Relaxed crystal structures

K2Y4Cu4Se9 (C2/m), relaxed in r2SCAN+rVV10:
{"group": "C2/m", "cell": {"a": 14.142, "b": 4.08, "c": 16.366, "beta": 109.17}, "sites": [["K", "4i", 0.0326, 0, 0.768], ["Y", "4i", 0.2332, 0, 0.6041], ["Y", "4i", 0.3448, 0, 0.9445], ["Cu", "4i", 0.2401, 0, 0.2288], ["Cu", "4i", 0.4265, 0, 0.5286], ["Se", "2a", 0, 0, 0], ["Se", "4i", 0.1342, 0, 0.4233], ["Se", "4i", 0.303, 0, 0.1057], ["Se", "4i", 0.3566, 0, 0.7776], ["Se", "4i", 0.3928, 0, 0.3693]]}

K2Ag4Se3 (C2/m), relaxed in r2SCAN+rVV10:
{"group": "C2/m", "cell": {"a": 17.843, "b": 4.403, "c": 11.766, "beta": 108.19}, "sites": [["K", "4i", 0.1637, 0, 0.8374], ["K", "4i", 0.6861, 0, 0.3424], ["Ag", "4i", 0.4907, 0, 0.1217], ["Ag", "4i", 0.4813, 0, 0.3708], ["Ag", "4i", 0.0844, 0, 0.0786], ["Ag", "4i", 0.088, 0, 0.5178], ["Se", "4i", 0.0346, 0, 0.2769], ["Se", "4i", 0.6482, 0, 0.0404], ["Se", "4i", 0.6647, 0, 0.6178]]}

K2Tl8Se5 (I422), relaxed in r2SCAN+rVV10:
{"group": "I422", "cell": {"a": 8.579, "c": 12.66}, "sites": [["K", "4e", 0, 0, 0.2819], ["Tl", "16k", 0.1688, 0.6263, 0.3991], ["Se", "8j", 0.3398, 0.8398, 0.25], ["Se", "2a", 0, 0, 0]]}

KTlAg2Se2 (P21/m), relaxed in PBEsol:
{"group": "P2_1/m", "cell": {"a": 8.162, "b": 4.6, "c": 7.595, "beta": 89.13}, "sites": [["K", "2e", -0.0087, 0.25, 0.6933], ["Tl", "2e", 0.5101, 0.25, 0.8173], ["Ag", "2e", 0.2144, 0.25, 0.0699], ["Ag", "2e", 0.6493, 0.25, 0.4064], ["Se", "2e", 0.2988, 0.25, 0.4065], ["Se", "2e", 0.8162, 0.25, 0.1031]]}

KTlAg2Se2 (P21/m), relaxed in r2SCAN+rVV10:
{"group": "P2_1/m", "cell": {"a": 8.138, "b": 4.646, "c": 7.689, "beta": 89.29}, "sites": [["K", "2e", -0.009, 0.25, 0.6916], ["Tl", "2e", 0.5091, 0.25, 0.8178], ["Ag", "2e", 0.2054, 0.25, 0.0698], ["Ag", "2e", 0.6492, 0.25, 0.408], ["Se", "2e", 0.2943, 0.25, 0.4054], ["Se", "2e", 0.8158, 0.25, 0.1044]]}

KAgSe (Pnma), relaxed in r2SCAN+rVV10:
{"group": "Pnma", "cell": {"a": 7.957, "b": 4.644, "c": 7.9}, "sites": [["K", "4c", 0.002, 0.25, 0.1869], ["Ag", "4c", 0.1674, 0.25, 0.5773], ["Se", "4c", 0.2963, 0.25, 0.8981]]}

KTlHg3Se4 (C2/m), relaxed in r2SCAN+rVV10:
{"group": "I2/m", "cell": {"a": 6.411, "b": 14.331, "c": 11.237, "beta": 90.04}, "sites": [["K", "4i", 0.217, 0, 0.1221], ["Tl", "4i", 0.7937, 0.5, 0.1149], ["Hg", "4h", 0.5, 0.2501, 0], ["Hg", "8j", -0.0027, 0.2507, 0.1594], ["Se", "8j", 0.2298, 0.1289, 0.3702], ["Se", "8j", 0.7734, 0.3711, 0.3686]]}

KAuTl4Se2 (I4/mcm), relaxed in r2SCAN+rVV10:
{"group": "I4/mcm", "cell": {"a": 8.358, "c": 12.976}, "sites": [["K", "4c", 0, 0, 0], ["Tl", "16l", 0.1518, 0.6518, 0.1506], ["Au", "4a", 0, 0, 0.25], ["Se", "8h", 0.3438, 0.8438, 0]]}

KTlAu2Se4 (P4/m), relaxed in r2SCAN+rVV10:
{"group": "P4/m", "cell": {"a": 7.65, "c": 3.668}, "sites": [["K", "1a", 0, 0, 0], ["Tl", "1c", 0.5, 0.5, 0], ["Au", "2e", 0, 0.5, 0], ["Se", "4k", 0.1556, 0.6549, 0.5]]}

K2Tl8Se5 (C2), relaxed in r2SCAN+rVV10:
{"group": "I2", "cell": {"a": 8.798, "b": 8.825, "c": 12.034, "beta": 92.88}, "sites": [["Tl", "4c", 0.0031, 0.005, 0.2517], ["K", "4c", 0.1768, 0.6362, 0.418], ["Tl", "4c", 0.8449, 0.3259, 0.3947], ["Tl", "4c", 0.3619, 0.1735, 0.3946], ["Tl", "4c", 0.6343, 0.8841, 0.3949], ["Se", "4c", 0.3612, 0.839, 0.2484], ["Se", "4c", 0.6652, 0.1494, 0.2183], ["Se", "2a", 0, -0.0185, 0]]}

K2Tl8Se5 (C2), relaxed in r2SCAN+rVV10:
{"group": "I2", "cell": {"a": 8.894, "b": 8.679, "c": 12.104, "beta": 89.68}, "sites": [["Tl", "4c", -0.0065, 0.003, 0.261], ["Tl", "4c", 0.1751, 0.6565, 0.3972], ["Tl", "4c", 0.8619, 0.4089, 0.3919], ["K", "4c", 0.3401, 0.1731, 0.4172], ["Tl", "4c", 0.6356, 0.8409, 0.4], ["Se", "4c", 0.3586, 0.8621, 0.255], ["Se", "4c", 0.6774, 0.1748, 0.268], ["Se", "2a", 0, 0.0152, 0]]}

K2Tl8Se5 (P1), relaxed in r2SCAN+rVV10:
{"group": "P1", "cell": {"a": 8.721, "b": 8.617, "c": 8.637, "alpha": 61.08, "beta": 60.48, "gamma": 91.14}, "sites": [["K", "1a", 0.28, 0.28, 0.44], ["K", "1a", 0.9618, 0.7652, 0.7852], ["Tl", "1a", 0.743, 0.7528, 0.5091], ["Tl", "1a", 0.771, 0.2772, 0.7503], ["Tl", "1a", 0.4801, 1.0002, 0.7466], ["Tl", "1a", 0.2722, 0.4799, 0.7509], ["Tl", "1a", 0.2409, 0.0606, 0.1544], ["Tl", "1a", 0.5769, 0.8106, 0.161], ["Tl", "1a", 0.0644, 0.5989, 0.158], ["Tl", "1a", 0.8033, 0.2541, 0.1473], ["Se", "1a", 0.117, 0.6129, 0.4643], ["Se", "1a", 0.4381, 0.9335, 0.4592], ["Se", "1a", 0.9224, 0.1263, 0.4576], ["Se", "1a", 0.6149, 0.4432, 0.446], ["Se", "1a", -0.0056, -0.0026, 0.013]]}

K2Tl8Se5 (P1), relaxed in r2SCAN+rVV10:
{"group": "P1", "cell": {"a": 8.731, "b": 8.649, "c": 8.808, "alpha": 59.84, "beta": 59.52, "gamma": 89.15}, "sites": [["K", "1a", 0.27, 0.27, 0.46], ["K", "1a", 0.0605, 0.6076, 0.1242], ["Tl", "1a", 0.7406, 0.7503, 0.5024], ["Tl", "1a", 0.7769, 0.2845, 0.7402], ["Tl", "1a", 0.5006, 1.0023, 0.7337], ["Tl", "1a", 0.2568, 0.4801, 0.747], ["Tl", "1a", 0.2487, 0.0628, 0.1335], ["Tl", "1a", 0.5951, 0.8079, 0.1493], ["Tl", "1a", 0.9734, 0.7815, 0.7299], ["Tl", "1a", 0.7872, 0.2586, 0.1396], ["Se", "1a", 0.12, 0.6185, 0.4553], ["Se", "1a", 0.4237, 0.9277, 0.4712], ["Se", "1a", 0.9341, 0.1345, 0.4418], ["Se", "1a", 0.5959, 0.4317, 0.4684], ["Se", "1a", 0.9868, 1.008, 0.014]]}
